Relaxed crystal structures

Fe2SbTe3 (Pm), relaxed in r2SCAN:
{"group": "Pm", "cell": {"a": 5.339, "b": 3.8, "c": 6.314, "beta": 90.86}, "sites": [["Fe", "1a", 0, 0, 0], ["Fe", "1b", 0.4967, 0.5, 0.5023], ["Sb", "1a", 0.7825, 0, 0.3544], ["Te", "1a", 0.2055, 0, 0.6394], ["Te", "1b", 0.2753, 0.5, 0.139], ["Te", "1b", 0.7208, 0.5, 0.8639]]}

YHfFe4 (F-43m), relaxed in r2SCAN:
{"group": "F-43m", "cell": {"a": 7.191}, "sites": [["Y", "4a", 0, 0, 0], ["Hf", "4c", 0.25, 0.25, 0.25], ["Fe", "16e", 0.6247, 0.6247, 0.6247]]}

LuThFe4 (F-43m), relaxed in r2SCAN:
{"group": "F-43m", "cell": {"a": 7.336}, "sites": [["Lu", "4a", 0, 0, 0], ["Th", "4c", 0.25, 0.25, 0.25], ["Fe", "16e", 0.6251, 0.6251, 0.6251]]}

Fe3Be (Fm-3m), relaxed in r2SCAN:
{"group": "Fm-3m", "cell": {"a": 5.581}, "sites": [["Be", "4a", 0, 0, 0], ["Fe", "4b", 0.5, 0.5, 0.5], ["Fe", "8c", 0.25, 0.25, 0.25]]}

LuHfFe4 (F-43m), relaxed in r2SCAN:
{"group": "F-43m", "cell": {"a": 7.113}, "sites": [["Lu", "4a", 0, 0, 0], ["Hf", "4c", 0.25, 0.25, 0.25], ["Fe", "16e", 0.6251, 0.6251, 0.6251]]}

MgTaFe4 (F-43m), relaxed in r2SCAN:
{"group": "F-43m", "cell": {"a": 6.836}, "sites": [["Mg", "4a", 0, 0, 0], ["Ta", "4c", 0.25, 0.25, 0.25], ["Fe", "16e", 0.6257, 0.6257, 0.6257]]}

LuFe4Sn (F-43m), relaxed in r2SCAN:
{"group": "F-43m", "cell": {"a": 7.217}, "sites": [["Lu", "4a", 0, 0, 0], ["Sn", "4c", 0.25, 0.25, 0.25], ["Fe", "16e", 0.6257, 0.6257, 0.6257]]}

Fe3GaTe2 (P63/mmc), relaxed in r2SCAN:
{"group": "P6_3/mmc", "cell": {"a": 4.099, "c": 16.977}, "sites": [["Fe", "4e", 0, 0, 0.6808], ["Fe", "2c", "1/3", "2/3", 0.25], ["Ga", "2d", "1/3", "2/3", 0.75], ["Te", "4f", "1/3", "2/3", 0.0985]]}
